Relaxed surfaces of PrPd2Al (Pnma)

Miller indices refer to the conventional cell with roughly a = 7.6 Å, b = 7.0 Å, c = 5.9 Å. A slab's termination, or an adsorbate's site, needn't be the most stable one. Unless it was free, the lattice is the bulk crystal's, which may come from another functional.

A (101) slab (8 Al, 16 Pd and 8 Pr atoms), relaxed in RPBE:
32
Lattice="7.149 0 0 0 9.7178 0 0 0 23.8456" pbc="T T F"
Pr 5.362 7.854 7.962
Pr 1.787 3.324 8.167
Pd 3.966 0.971 8.452
Pd 6.757 0.971 8.452
Al 1.787 6.578 8.53
Al 5.362 3.112 9.076
Pd 3.936 5.311 9.25
Pd 6.788 5.311 9.25
Al 1.787 0.472 9.624
Pd 0.36 8.081 10.03
Pd 3.214 8.081 10.03
Pd 0.391 2.642 10.729
Pd 3.184 2.642 10.729
Al 5.362 6.935 10.926
Pr 5.362 0.453 11.071
Pr 1.787 5.595 11.517
Pr 5.362 4.123 12.329
Pr 1.787 9.265 12.775
Al 1.787 2.783 12.92
Pd 3.965 7.076 13.116
Pd 6.758 7.076 13.116
Pd 3.935 1.637 13.815
Pd 6.789 1.637 13.815
Al 5.362 9.246 14.222
Pd 0.361 4.406 14.596
Pd 3.213 4.406 14.596
Al 1.787 6.606 14.769
Al 5.362 3.14 15.315
Pd 0.392 8.747 15.394
Pd 3.183 8.747 15.394
Pr 5.362 6.394 15.679
Pr 1.787 1.864 15.883

A (101) slab with H added as an adsorbate (8 Al, 1 H, 16 Pd and 8 Pr atoms), relaxed in RPBE with the first 17 atoms held:
33
Lattice="7.149 0 0 0 9.7178 0 0 0 23.8456" pbc="T T F"
Pr 5.362 7.854 6.712
Pr 1.787 3.324 6.917
Pd 3.966 0.971 7.202
Pd 6.757 0.971 7.202
Al 1.787 6.578 7.28
Al 5.362 3.112 7.826
Pd 3.936 5.311 8
Pd 6.788 5.311 8
Al 1.787 0.472 8.374
Pd 0.36 8.081 8.78
Pd 3.214 8.081 8.78
Pd 0.391 2.642 9.479
Pd 3.184 2.642 9.479
Al 5.362 6.935 9.676
Pr 5.362 0.453 9.821
Pr 1.787 5.595 10.267
Pr 5.362 4.123 11.079
Pr 1.787 9.28 11.506
Al 1.788 2.79 11.665
Pd 3.96 7.114 11.875
Pd 6.764 7.113 11.875
Pd 3.935 1.637 12.571
Pd 6.789 1.638 12.569
Al 5.363 9.235 12.968
Pd 0.359 4.413 13.332
Pd 3.215 4.412 13.333
Al 1.788 6.585 13.451
Al 5.362 3.142 14.068
Pd 0.403 8.722 14.166
Pd 3.172 8.724 14.165
Pr 5.362 6.4 14.42
Pr 1.787 1.977 14.643
H 1.788 9.213 15.245

A (101) slab with H added as an adsorbate (8 Al, 1 H, 16 Pd and 8 Pr atoms), relaxed in RPBE with the first 17 atoms held:
33
Lattice="7.149 0 0 0 9.7178 0 0 0 23.8456" pbc="T T F"
Pr 5.362 7.854 6.712
Pr 1.787 3.324 6.917
Pd 3.966 0.971 7.202
Pd 6.757 0.971 7.202
Al 1.787 6.578 7.28
Al 5.362 3.112 7.826
Pd 3.936 5.311 8
Pd 6.788 5.311 8
Al 1.787 0.472 8.374
Pd 0.36 8.081 8.78
Pd 3.214 8.081 8.78
Pd 0.391 2.642 9.479
Pd 3.184 2.642 9.479
Al 5.362 6.935 9.676
Pr 5.362 0.453 9.821
Pr 1.787 5.595 10.267
Pr 5.362 4.123 11.079
Pr 1.844 9.291 11.534
Al 1.875 2.795 11.67
Pd 6.794 7.121 11.824
Pd 4 7.086 11.865
Pd 6.81 1.668 12.367
Pd 3.952 1.648 12.653
Al 5.403 9.285 12.976
Pd 0.448 4.484 13.169
Pd 3.302 4.371 13.434
Al 1.885 6.614 13.508
Pd 0.436 8.731 14.124
Al 5.511 3.046 14.164
Pd 3.223 8.777 14.154
Pr 5.417 6.408 14.39
Pr 1.493 1.953 14.68
H 6.334 2.484 15.578
